Relaxed structures from a DFT study of Sn on Y's site in Y2O3 (Ia-3)

They can include metastable forms and reference structures, such as a clean host or a free molecule. Learned potentials proposed many of the starting structures, and made any amorphous part.

A periodic cell (O96SnY63, charge +1), relaxed in HSE06:
160
Lattice="0 -10.5872 -10.5872 10.5872 0 10.5872 -10.5872 -10.5872 0" pbc="T T T"
O -1.555 -11.861 -9.432
O -4.12 -14.278 -9.32
O -6.562 -17.055 -8.984
Y -7.944 -18.527 -7.942
Y -4.947 -15.884 -7.943
Y -2.649 -13.237 -7.938
Y -0.346 -10.59 -7.91
O -6.563 -14.725 -6.9
O -4.023 -11.751 -6.904
O 1.263 -9.418 -6.9
O -6.45 -19.62 -6.567
O -4.139 -17.49 -6.567
O -1.17 -12.194 -6.557
O -8.978 -17.153 -6.457
O -3.686 -14.611 -6.459
O -1.604 -9.323 -6.451
Y -5.296 -13.235 -5.642
Y -0.006 -7.931 -5.64
Y -2.651 -16.226 -5.293
Y -7.942 -15.532 -5.295
Y -2.658 -10.934 -5.288
Y 2.616 -10.243 -5.296
Y -5.295 -18.538 -4.95
Y 0.002 -13.204 -4.948
O -3.693 -19.906 -4.131
O -6.899 -17.156 -4.139
O -1.596 -14.603 -4.147
O 1.606 -11.851 -4.124
O -3.694 -9.321 -4.13
O -1.163 -17.482 -4.025
O -6.457 -14.271 -4.022
O -4.14 -12.192 -4.019
O 1.157 -8.984 -4.028
O -1.164 -6.894 -4.026
O -4.027 -17.044 -3.693
O -9.318 -14.715 -3.685
O 1.273 -14.726 -3.739
O -1.265 -11.745 -3.69
O 4.015 -9.441 -3.698
Y -5.641 -15.886 -2.657
Y -0.344 -15.881 -2.656
Y -2.648 -18.527 -2.646
Y -7.943 -13.237 -2.648
Y -2.647 -13.234 -2.647
Y 2.648 -13.232 -2.645
Y -4.951 -10.588 -2.637
Y 0.346 -10.582 -2.636
Y 5.638 -10.587 -2.643
Y -2.647 -7.941 -2.647
Y 2.646 -7.941 -2.647
Y -0.346 -5.294 -2.65
O -1.269 -20.012 -1.601
O 1.273 -17.037 -1.609
O -4.03 -14.723 -1.604
O 4.023 -11.754 -1.608
O -6.568 -11.743 -1.554
O -1.267 -9.425 -1.6
O 1.277 -6.441 -1.595
O -1.155 -14.276 -1.275
O 1.163 -12.198 -1.271
O -4.132 -8.987 -1.268
O 6.456 -8.987 -1.267
O 4.135 -6.898 -1.264
O -1.145 -3.686 -1.259
O -1.601 -17.148 -1.163
O -6.901 -14.617 -1.169
O 3.69 -14.614 -1.174
O -9.433 -12.189 -1.231
O 6.902 -11.861 -1.155
O 1.604 -9.313 -1.154
O -1.601 -6.562 -1.162
O -3.698 -11.865 -1.147
Y -0.001 -18.525 -0.345
Y -5.297 -13.265 -0.345
Y 5.296 -13.237 -0.347
Y 0 -7.931 -0.343
Y 2.649 -16.229 -0.002
Y -2.637 -15.534 -0.005
Y -7.956 -10.957 0.004
Y 2.647 -10.936 0.002
Y -2.644 -10.242 0
Y 7.949 -10.244 0.001
Y 2.677 -5.639 0.003
Y -2.642 -4.952 -0.003
Y 0.001 -13.234 0.349
Y 5.298 -7.951 0.347
Y -5.291 -7.946 0.343
Y 0.003 -2.662 0.369
O 1.606 -14.613 1.157
O -1.609 -11.857 1.166
O -6.896 -9.356 1.155
O 3.683 -9.316 1.164
O -3.687 -6.569 1.154
O 6.897 -6.558 1.158
O 1.165 -17.489 1.27
O -4.125 -14.274 1.264
O -6.553 -12.331 1.337
O 4.136 -12.194 1.269
O -1.156 -8.978 1.274
O 9.44 -8.991 1.278
O 1.155 -6.849 1.274
O 1.743 -3.957 1.259
O -1.272 -14.718 1.61
O 1.268 -11.744 1.607
O -4.035 -9.444 1.608
O 6.568 -9.433 1.605
O 4.029 -6.463 1.607
O -1.232 -4.139 1.602
O 1.336 -1.259 1.744
Y 0.348 -15.879 2.647
Y -2.646 -13.232 2.644
Y 2.646 -13.234 2.647
Y -5.663 -10.591 2.632
Y -0.348 -10.585 2.65
Y 4.944 -10.589 2.647
Y -2.647 -7.941 2.647
Y 2.649 -7.942 2.649
Y 7.94 -7.941 2.647
Y 5.638 -5.291 2.617
Sn 2.646 -2.647 2.647
Y 0.368 -5.29 2.662
O 3.956 -4.035 3.55
O -4.063 -11.742 3.692
O 1.267 -9.413 3.691
O -1.26 -6.438 3.686
O 9.312 -6.448 3.689
O 1.156 -14.275 4.025
O -1.175 -12.191 4.026
O 4.127 -8.979 4.024
O 6.44 -6.89 4.016
O 1.258 -3.55 3.957
O 3.549 -1.337 4.035
O 3.686 -11.856 4.137
O -1.608 -9.312 4.14
O 1.601 -6.525 4.139
O 6.848 -4.021 4.138
Y 5.289 -2.632 4.925
Y -0.003 -7.936 4.952
Y -2.653 -10.93 5.297
Y 2.644 -10.24 5.297
Y 7.93 -5.637 5.293
Y 2.661 -4.925 5.29
Y -0.004 -13.231 5.641
Y 5.293 -7.944 5.639
O 3.685 -6.554 6.438
O 8.978 -4.021 6.449
O 1.602 -11.855 6.468
O 4.138 -3.692 6.525
O 1.154 -8.981 6.569
O 6.437 -1.608 6.553
O -1.276 -11.741 6.901
O 4.02 -9.432 6.903
O 6.561 -6.456 6.895
Y 0.342 -10.585 7.946
Y 2.646 -7.941 7.941
Y 4.951 -5.297 7.935
Y 7.94 -2.647 7.941
O 6.568 -4.14 8.98
O 4.139 -6.901 9.312
O 1.607 -9.328 9.444

A periodic cell (O96SnY63, charge -1), relaxed in HSE06:
160
Lattice="0 -10.5872 -10.5872 10.5872 0 10.5872 -10.5872 -10.5872 0" pbc="T T T"
O -1.669 -11.859 -9.418
O -4.144 -14.278 -9.314
O -6.567 -17.031 -8.984
Y -0.36 -10.573 -7.953
Y -7.946 -18.534 -7.943
Y -4.945 -15.884 -7.939
Y -2.641 -13.237 -7.935
O -6.562 -14.724 -6.901
O -4.026 -11.746 -6.892
O 1.263 -9.428 -6.89
O -6.463 -19.506 -6.565
O -4.128 -17.483 -6.558
O -1.16 -12.184 -6.557
O -8.989 -17.149 -6.452
O -3.69 -14.616 -6.445
O -1.623 -9.3 -6.442
Y -5.29 -13.237 -5.641
Y -0.003 -7.941 -5.637
Y -2.633 -16.23 -5.294
Y -7.938 -15.539 -5.298
Y -2.647 -10.931 -5.291
Y 2.659 -10.227 -5.279
Y -5.296 -18.518 -4.943
Y -0.015 -13.247 -4.934
O -3.685 -19.906 -4.144
O -6.899 -17.143 -4.128
O -1.625 -14.613 -4.108
O 1.596 -11.851 -4.134
O -3.692 -9.312 -4.132
O -1.15 -17.49 -4.025
O -6.444 -14.285 -4.031
O -4.139 -12.191 -4.022
O 1.148 -8.965 -4.006
O -1.162 -6.896 -4.018
O -4.017 -17.036 -3.684
O -9.315 -14.733 -3.698
O -1.288 -11.736 -3.671
O 4.025 -9.402 -3.668
O 1.271 -14.712 -3.625
Y -2.643 -18.532 -2.651
Y -7.935 -13.236 -2.654
Y 2.649 -13.229 -2.653
Y 5.642 -10.588 -2.66
Y -5.639 -15.877 -2.641
Y -0.351 -15.88 -2.637
Y -2.656 -13.231 -2.635
Y -4.947 -10.588 -2.646
Y 0.343 -10.585 -2.647
Y -2.65 -7.937 -2.643
Y 2.644 -7.929 -2.638
Y -0.348 -5.289 -2.642
O -1.269 -20.025 -1.609
O 1.264 -17.047 -1.602
O -4.029 -14.721 -1.596
O -6.554 -11.759 -1.628
O 4.029 -11.739 -1.604
O -1.275 -9.426 -1.602
O 1.267 -6.443 -1.598
O -1.166 -14.276 -1.262
O -9.427 -12.218 -1.329
O 1.158 -12.186 -1.268
O -4.138 -8.98 -1.266
O 6.448 -8.978 -1.277
O 4.133 -6.89 -1.265
O -1.165 -3.685 -1.273
O -1.609 -17.158 -1.155
O -6.898 -14.61 -1.159
O 3.69 -14.608 -1.15
O 6.895 -11.852 -1.166
O 1.603 -9.316 -1.154
O -1.608 -6.56 -1.156
O -3.695 -11.855 -1.149
Y 0 -18.542 -0.348
Y -5.308 -13.228 -0.33
Y 5.296 -13.233 -0.349
Y 0 -7.94 -0.347
Y 2.645 -16.23 -0.003
Y -2.652 -15.536 0.004
Y -7.935 -10.911 -0.014
Y 2.65 -10.935 -0.003
Y -2.652 -10.24 0.005
Y 7.93 -10.237 0.002
Y 2.64 -5.624 0.014
Y -2.647 -4.94 0.003
Y 0.004 -13.237 0.343
Y 5.289 -7.935 0.345
Y 0.002 -2.612 0.335
Y -5.297 -7.94 0.354
O -1.596 -11.86 1.148
O 1.562 -4.018 1.144
O 1.607 -14.613 1.157
O -6.895 -9.302 1.162
O 3.697 -9.325 1.15
O -3.687 -6.563 1.162
O 6.889 -6.559 1.161
O 1.151 -17.485 1.265
O -4.135 -14.277 1.272
O 4.136 -12.195 1.268
O -6.438 -12.15 1.276
O -1.159 -8.984 1.269
O 9.402 -8.962 1.268
O 1.172 -6.922 1.26
O 1.13 -0.962 1.381
O -1.263 -14.731 1.596
O 1.275 -11.751 1.601
O -4.021 -9.423 1.609
O 6.556 -9.422 1.606
O 4.022 -6.453 1.605
O -1.286 -4.132 1.602
Y 0.347 -15.885 2.644
Y -2.64 -13.24 2.645
Y 2.65 -13.238 2.644
Y -0.344 -10.594 2.641
Y 4.951 -10.592 2.644
Y 2.649 -7.948 2.641
Y 7.929 -7.932 2.65
Y 0.323 -5.308 2.641
Y -5.628 -10.589 2.682
Y -2.65 -7.948 2.65
Y 5.624 -5.279 2.653
Sn 2.584 -2.584 2.711
O -3.964 -11.748 3.664
O 1.275 -9.452 3.68
O -1.277 -6.481 3.684
O 9.315 -6.448 3.69
O 4.017 -4.149 3.731
O 1.164 -14.28 4.018
O -1.136 -12.202 4.018
O 4.145 -8.992 4.021
O 6.443 -6.892 4.027
O 3.692 -11.863 4.13
O -1.598 -9.329 4.13
O 1.63 -6.623 4.133
O 6.922 -4.034 4.122
O 0.962 -3.913 4.164
O 3.912 -1.131 4.332
Y 0.008 -7.952 4.939
Y 5.308 -2.652 4.971
Y -2.636 -10.942 5.286
Y 2.652 -10.244 5.287
Y 7.94 -5.641 5.293
Y 2.611 -4.959 5.292
Y 0.007 -13.24 5.637
Y 5.288 -7.936 5.641
O 1.614 -11.863 6.43
O 3.684 -6.567 6.458
O 8.983 -4.025 6.452
O 1.163 -8.99 6.552
O 4.132 -3.692 6.579
O 6.481 -1.609 6.57
O -1.259 -11.751 6.891
O 4.025 -9.429 6.897
O 6.56 -6.45 6.901
Y 0.355 -10.596 7.93
Y 2.643 -7.938 7.933
Y 4.939 -5.291 7.941
Y 7.948 -2.644 7.943
O 6.562 -4.132 8.981
O 4.131 -6.9 9.318
O 1.609 -9.311 9.4

A periodic cell (O96SnY63, charge +1), relaxed in DD-r2SCAN (26.7% exact exchange):
160
Lattice="0 -10.5661 -10.5661 10.5661 0 10.5661 -10.5661 -10.5661 0" pbc="T T T"
O -1.55 -11.837 -9.414
O -4.111 -14.249 -9.302
O -6.548 -17.022 -8.966
Y -7.927 -18.49 -7.926
Y -4.938 -15.852 -7.927
Y -2.643 -13.209 -7.923
Y -0.341 -10.571 -7.895
O -6.549 -14.695 -6.887
O -4.015 -11.727 -6.89
O 1.262 -9.399 -6.887
O -6.436 -19.583 -6.554
O -4.131 -17.455 -6.553
O -1.167 -12.171 -6.545
O -8.959 -17.118 -6.443
O -3.678 -14.582 -6.447
O -1.601 -9.305 -6.439
Y -5.285 -13.208 -5.629
Y -0.006 -7.915 -5.627
Y -2.646 -16.192 -5.282
Y -7.926 -15.503 -5.284
Y -2.652 -10.911 -5.278
Y 2.612 -10.226 -5.287
Y -5.285 -18.501 -4.942
Y 0.004 -13.178 -4.942
O -3.686 -19.866 -4.122
O -6.886 -17.122 -4.13
O -1.593 -14.574 -4.139
O 1.604 -11.829 -4.116
O -3.686 -9.302 -4.122
O -1.161 -17.447 -4.017
O -6.444 -14.241 -4.014
O -4.132 -12.168 -4.01
O 1.155 -8.966 -4.021
O -1.161 -6.88 -4.019
O -4.02 -17.01 -3.685
O -9.3 -14.685 -3.677
O 1.271 -14.697 -3.733
O -1.262 -11.722 -3.683
O 4.007 -9.422 -3.69
Y -5.628 -15.854 -2.65
Y -0.341 -15.848 -2.651
Y -2.643 -18.49 -2.64
Y -7.927 -13.209 -2.642
Y -2.642 -13.208 -2.641
Y 2.642 -13.206 -2.64
Y -4.943 -10.567 -2.631
Y 0.344 -10.561 -2.632
Y 5.625 -10.566 -2.637
Y -2.641 -7.925 -2.642
Y 2.641 -7.925 -2.641
Y -0.343 -5.283 -2.645
O -1.266 -19.972 -1.597
O 1.27 -17.002 -1.605
O -4.022 -14.693 -1.599
O 4.015 -11.73 -1.605
O -1.265 -9.406 -1.597
O 1.275 -6.427 -1.592
O -6.555 -11.718 -1.549
O -1.153 -14.247 -1.272
O 1.16 -12.174 -1.269
O -4.123 -8.968 -1.265
O 6.443 -8.969 -1.263
O 4.126 -6.883 -1.261
O -1.141 -3.678 -1.256
O -1.598 -17.113 -1.16
O -6.889 -14.587 -1.166
O 3.683 -14.585 -1.172
O -9.414 -12.166 -1.227
O 6.888 -11.837 -1.152
O 1.602 -9.294 -1.152
O -1.598 -6.549 -1.16
O -3.691 -11.842 -1.143
Y -0.001 -18.487 -0.342
Y -5.288 -13.237 -0.34
Y 5.285 -13.211 -0.345
Y 0 -7.914 -0.34
Y 2.644 -16.194 -0.002
Y -2.633 -15.505 -0.004
Y -7.942 -10.934 0.008
Y 2.642 -10.913 0.002
Y -2.638 -10.224 0
Y 7.934 -10.226 0.001
Y 2.67 -5.623 0.005
Y -2.636 -4.943 -0.002
Y 0.001 -13.207 0.347
Y -5.281 -7.931 0.34
Y 5.287 -7.934 0.345
Y 0.007 -2.659 0.369
O 1.603 -14.583 1.155
O -1.606 -11.833 1.165
O -6.883 -9.339 1.153
O 3.675 -9.297 1.161
O -3.68 -6.556 1.152
O 6.882 -6.544 1.156
O 1.164 -17.455 1.268
O -4.117 -14.244 1.263
O -6.547 -12.314 1.338
O 4.128 -12.17 1.266
O -1.153 -8.96 1.271
O 9.422 -8.974 1.276
O 1.152 -6.833 1.272
O 1.747 -3.945 1.264
O -1.27 -14.688 1.608
O 1.265 -11.72 1.604
O -4.027 -9.426 1.605
O 6.555 -9.414 1.603
O 4.02 -6.45 1.605
O -1.228 -4.13 1.6
O 1.337 -1.263 1.749
Y 0.346 -15.848 2.642
Y -2.641 -13.206 2.641
Y 2.641 -13.208 2.642
Y -5.652 -10.574 2.625
Y -0.346 -10.563 2.645
Y 4.936 -10.567 2.642
Y -2.642 -7.925 2.642
Y 2.642 -7.925 2.644
Y 7.924 -7.925 2.642
Y 5.623 -5.278 2.613
Sn 2.641 -2.642 2.642
Y 0.367 -5.275 2.659
O 3.945 -4.02 3.536
O -4.056 -11.719 3.684
O 1.263 -9.394 3.684
O -1.257 -6.424 3.679
O 9.293 -6.435 3.681
O 1.263 -3.535 3.946
O 1.154 -14.245 4.018
O -1.173 -12.166 4.019
O 4.118 -8.961 4.016
O 6.426 -6.876 4.008
O 3.535 -1.338 4.02
O 3.679 -11.832 4.129
O -1.605 -9.293 4.132
O 1.599 -6.511 4.131
O 6.832 -4.012 4.131
Y -0.004 -7.919 4.944
Y 5.275 -2.624 4.915
Y -2.648 -10.906 5.286
Y 2.638 -10.221 5.286
Y 7.914 -5.624 5.283
Y 2.658 -4.915 5.276
Y -0.003 -13.204 5.629
Y 5.283 -7.928 5.626
O 3.677 -6.539 6.424
O 8.96 -4.012 6.436
O 1.599 -11.83 6.456
O 4.13 -3.684 6.511
O 6.423 -1.605 6.54
O 1.151 -8.962 6.557
O -1.274 -11.717 6.888
O 4.012 -9.413 6.889
O 6.548 -6.443 6.881
Y 0.339 -10.563 7.931
Y 2.641 -7.925 7.925
Y 4.943 -5.286 7.919
Y 7.924 -2.642 7.925
O 6.555 -4.132 8.962
O 4.131 -6.887 9.294
O 1.604 -9.31 9.426

A periodic cell (O96SnY63, charge -1), relaxed in DD-r2SCAN (26.7% exact exchange):
160
Lattice="0 -10.5661 -10.5661 10.5661 0 10.5661 -10.5661 -10.5661 0" pbc="T T T"
O -1.675 -11.839 -9.398
O -4.132 -14.252 -9.296
O -6.553 -17.001 -8.969
Y -7.933 -18.499 -7.93
Y -4.936 -15.856 -7.923
Y -2.633 -13.213 -7.916
Y -0.358 -10.551 -7.933
O -6.547 -14.696 -6.889
O -4.018 -11.725 -6.879
O 1.257 -9.402 -6.875
O -6.451 -19.457 -6.556
O -4.118 -17.448 -6.543
O -1.164 -12.159 -6.54
O -8.97 -17.114 -6.441
O -3.681 -14.59 -6.432
O -1.626 -9.277 -6.425
Y -5.278 -13.212 -5.628
Y -0.005 -7.922 -5.623
Y -2.624 -16.194 -5.282
Y -7.921 -15.51 -5.289
Y -2.645 -10.907 -5.278
Y 2.65 -10.209 -5.268
Y -5.287 -18.479 -4.934
Y -0.015 -13.216 -4.925
O -3.678 -19.865 -4.138
O -6.887 -17.106 -4.116
O -1.628 -14.58 -4.092
O 1.592 -11.823 -4.119
O -3.687 -9.294 -4.121
O -1.146 -17.455 -4.016
O -6.429 -14.256 -4.024
O -4.135 -12.166 -4.01
O 1.142 -8.941 -3.993
O -1.162 -6.879 -4.011
O -4.009 -16.999 -3.674
O -9.295 -14.704 -3.693
O -1.29 -11.708 -3.657
O 4.014 -9.375 -3.655
O 1.273 -14.682 -3.608
Y -7.917 -13.209 -2.654
Y 5.627 -10.565 -2.659
Y -2.638 -18.495 -2.645
Y -5.627 -15.844 -2.634
Y -0.349 -15.845 -2.63
Y -2.655 -13.203 -2.624
Y 2.647 -13.2 -2.65
Y -4.941 -10.566 -2.636
Y 0.34 -10.562 -2.639
Y -2.645 -7.921 -2.638
Y 2.636 -7.907 -2.628
Y -0.345 -5.276 -2.638
O -1.267 -19.987 -1.606
O 1.26 -17.014 -1.599
O -4.03 -14.685 -1.582
O -6.538 -11.737 -1.61
O 4.023 -11.716 -1.602
O -1.272 -9.404 -1.596
O 1.265 -6.417 -1.585
O -1.168 -14.246 -1.257
O -9.408 -12.203 -1.338
O 1.158 -12.162 -1.265
O -4.128 -8.962 -1.262
O 6.433 -8.957 -1.275
O 4.119 -6.866 -1.253
O -1.156 -3.676 -1.267
O -6.89 -14.577 -1.155
O 3.686 -14.579 -1.151
O 6.882 -11.826 -1.165
O -1.604 -6.546 -1.155
O -1.609 -17.124 -1.15
O -3.698 -11.831 -1.134
O 1.6 -9.294 -1.148
Y -0.001 -18.508 -0.344
Y -5.31 -13.204 -0.313
Y 5.289 -13.207 -0.347
Y 0 -7.919 -0.342
Y 2.64 -16.197 -0.006
Y -2.649 -15.506 0.006
Y -7.928 -10.883 -0.021
Y 2.646 -10.912 -0.005
Y -2.645 -10.222 0.007
Y 7.913 -10.217 0.004
Y 2.638 -5.597 0.027
Y -2.639 -4.932 0.003
Y 0.006 -13.212 0.339
Y 5.277 -7.917 0.344
Y 0.004 -2.595 0.338
Y -5.286 -7.927 0.352
O -1.591 -11.838 1.146
O 3.69 -9.307 1.146
O 1.606 -14.586 1.153
O -6.874 -9.297 1.16
O -3.678 -6.553 1.16
O 6.865 -6.536 1.164
O 1.616 -3.956 1.211
O 1.149 -17.451 1.26
O -4.128 -14.243 1.273
O -6.495 -12.182 1.328
O 4.13 -12.172 1.264
O -1.154 -8.964 1.268
O 9.375 -8.938 1.269
O 1.171 -6.893 1.255
O 1.089 -0.911 1.323
O -1.259 -14.703 1.593
O 1.275 -11.729 1.597
O -4.016 -9.411 1.607
O 6.54 -9.399 1.604
O 4.01 -6.439 1.607
O -1.269 -4.123 1.591
Y 0.345 -15.854 2.637
Y -2.629 -13.215 2.641
Y 2.646 -13.213 2.637
Y -0.34 -10.575 2.635
Y 4.944 -10.572 2.638
Y -2.647 -7.937 2.648
Y 2.642 -7.937 2.634
Y 7.907 -7.911 2.647
Y 0.317 -5.304 2.644
Y 5.596 -5.256 2.645
Y -5.621 -10.57 2.688
Sn 2.549 -2.549 2.735
O -3.945 -11.724 3.647
O 1.273 -9.436 3.669
O -1.276 -6.475 3.677
O 9.293 -6.432 3.684
O 3.956 -4.072 3.667
O 1.163 -14.252 4.009
O -1.131 -12.18 4.01
O 4.137 -8.976 4.012
O 6.417 -6.869 4.018
O 3.686 -11.841 4.121
O -1.593 -9.313 4.122
O 1.636 -6.622 4.125
O 6.893 -4.028 4.112
O 0.911 -3.961 4.194
O 3.96 -1.09 4.372
Y 0.009 -7.938 4.931
Y 5.304 -2.639 4.966
Y -2.629 -10.918 5.274
Y 2.648 -10.226 5.274
Y 7.919 -5.626 5.283
Y 2.595 -4.946 5.279
Y 0.009 -13.214 5.623
Y 5.276 -7.921 5.628
O 1.614 -11.839 6.414
O 3.676 -6.551 6.438
O 8.964 -4.015 6.437
O 1.161 -8.974 6.536
O 4.123 -3.692 6.552
O 6.475 -1.607 6.559
O -1.253 -11.727 6.876
O 4.015 -9.412 6.885
O 6.546 -6.438 6.887
Y 0.352 -10.575 7.912
Y 2.635 -7.919 7.913
Y 4.931 -5.281 7.922
Y 7.936 -2.636 7.93
O 6.552 -4.124 8.961
O 4.123 -6.889 9.297
O 1.607 -9.29 9.374

A periodic cell (O96SnY63, charge +1), relaxed in r2SCAN:
160
Lattice="0 -10.6089 -10.6089 10.6089 0 10.6089 -10.6089 -10.6089 0" pbc="T T T"
O -1.559 -11.887 -9.454
O -4.131 -14.307 -9.337
O -6.576 -17.088 -9.002
Y -7.959 -18.565 -7.958
Y -4.959 -15.916 -7.959
Y -2.654 -13.263 -7.955
Y -0.343 -10.612 -7.927
O -6.578 -14.756 -6.914
O -4.029 -11.772 -6.918
O 1.269 -9.44 -6.915
O -6.46 -19.66 -6.582
O -4.15 -17.526 -6.582
O -1.17 -12.22 -6.573
O -8.995 -17.189 -6.468
O -3.693 -14.639 -6.471
O -1.608 -9.34 -6.463
Y -5.307 -13.262 -5.651
Y -0.005 -7.947 -5.649
Y -2.657 -16.257 -5.304
Y -7.958 -15.566 -5.306
Y -2.663 -10.954 -5.299
Y 2.623 -10.267 -5.307
Y -5.306 -18.575 -4.963
Y 0.002 -13.232 -4.962
O -1.6 -14.631 -4.157
O -3.701 -19.945 -4.141
O -6.914 -17.193 -4.149
O 1.61 -11.878 -4.135
O -3.701 -9.338 -4.141
O -1.164 -17.518 -4.031
O -6.468 -14.299 -4.028
O -4.15 -12.217 -4.025
O 1.158 -9.002 -4.035
O -1.164 -6.909 -4.033
O -4.034 -17.076 -3.7
O 1.277 -14.759 -3.746
O -9.335 -14.747 -3.692
O -1.27 -11.767 -3.697
O 4.022 -9.462 -3.704
Y -2.654 -18.565 -2.651
Y -5.65 -15.918 -2.661
Y -0.342 -15.913 -2.661
Y -7.959 -13.263 -2.653
Y -2.653 -13.261 -2.652
Y 2.654 -13.259 -2.651
Y -2.652 -7.958 -2.653
Y 2.652 -7.957 -2.652
Y -0.344 -5.305 -2.656
Y -4.964 -10.61 -2.642
Y 0.345 -10.604 -2.642
Y 5.647 -10.609 -2.648
O -1.274 -20.055 -1.604
O 1.277 -17.069 -1.612
O -4.036 -14.755 -1.606
O -6.583 -11.763 -1.557
O 4.029 -11.776 -1.612
O -1.272 -9.446 -1.604
O 1.281 -6.451 -1.599
O -1.156 -14.305 -1.279
O 1.163 -12.223 -1.276
O -4.142 -9.005 -1.272
O 6.467 -9.005 -1.27
O 4.145 -6.911 -1.269
O -1.145 -3.693 -1.264
O -1.605 -17.184 -1.163
O -6.916 -14.644 -1.169
O 3.697 -14.642 -1.174
O -9.455 -12.214 -1.236
O 6.916 -11.887 -1.155
O 1.608 -9.33 -1.155
O -1.605 -6.577 -1.163
O -3.706 -11.891 -1.147
Y -0.001 -18.562 -0.343
Y -5.308 -13.29 -0.342
Y 5.306 -13.264 -0.345
Y 0 -7.947 -0.341
Y 2.654 -16.259 -0.002
Y -2.643 -15.568 -0.004
Y -7.974 -10.976 0.005
Y 2.652 -10.956 0.002
Y -2.649 -10.266 0
Y 7.965 -10.267 0.001
Y 2.68 -5.647 0.003
Y -2.647 -4.964 -0.003
Y 0.001 -13.261 0.348
Y -5.302 -7.962 0.341
Y 5.309 -7.966 0.346
Y 0.004 -2.669 0.367
O 1.61 -14.641 1.157
O -1.613 -11.883 1.167
O -6.91 -9.372 1.155
O 3.69 -9.333 1.164
O -3.694 -6.584 1.155
O 6.911 -6.573 1.159
O 1.166 -17.526 1.275
O -4.136 -14.303 1.27
O -6.565 -12.356 1.34
O 4.147 -12.219 1.273
O -1.156 -8.996 1.278
O 9.461 -9.009 1.283
O 1.154 -6.862 1.278
O 1.746 -3.964 1.26
O -1.277 -14.75 1.615
O 1.272 -11.766 1.611
O -4.04 -9.465 1.611
O 6.583 -9.454 1.609
O 4.034 -6.474 1.611
O -1.237 -4.15 1.605
O 1.339 -1.259 1.748
Y -5.672 -10.614 2.636
Y 5.646 -5.301 2.624
Y 0.346 -15.912 2.652
Y -2.652 -13.259 2.651
Y 2.652 -13.261 2.653
Y -0.346 -10.606 2.656
Y 4.957 -10.61 2.653
Y -2.653 -7.957 2.653
Y 2.653 -7.958 2.655
Y 7.956 -7.957 2.653
Y 0.366 -5.3 2.669
Sn 2.652 -2.652 2.653
O 3.964 -4.045 3.558
O -4.069 -11.764 3.7
O 1.271 -9.435 3.698
O 9.329 -6.459 3.696
O -1.265 -6.449 3.694
O 1.157 -14.303 4.032
O -1.175 -12.215 4.034
O 4.137 -8.997 4.031
O 6.451 -6.904 4.023
O 1.259 -3.558 3.965
O 3.557 -1.34 4.046
O 3.694 -11.882 4.148
O -1.611 -9.329 4.151
O 1.604 -6.541 4.15
O 6.862 -4.027 4.15
Y 5.299 -2.636 4.938
Y -0.004 -7.951 4.965
Y -2.659 -10.949 5.308
Y 2.649 -10.263 5.307
Y 7.947 -5.646 5.304
Y 2.668 -4.938 5.3
Y 5.304 -7.96 5.648
Y -0.003 -13.258 5.651
O 3.693 -6.569 6.449
O 1.606 -11.88 6.479
O 8.996 -4.027 6.46
O 4.149 -3.699 6.541
O 1.153 -8.998 6.585
O 6.448 -1.611 6.57
O -1.281 -11.763 6.916
O 4.026 -9.453 6.917
O 6.577 -6.468 6.909
Y 0.34 -10.606 7.963
Y 2.652 -7.957 7.957
Y 4.964 -5.307 7.952
Y 7.956 -2.652 7.957
O 6.584 -4.15 8.999
O 4.15 -6.915 9.329
O 1.61 -9.344 9.465
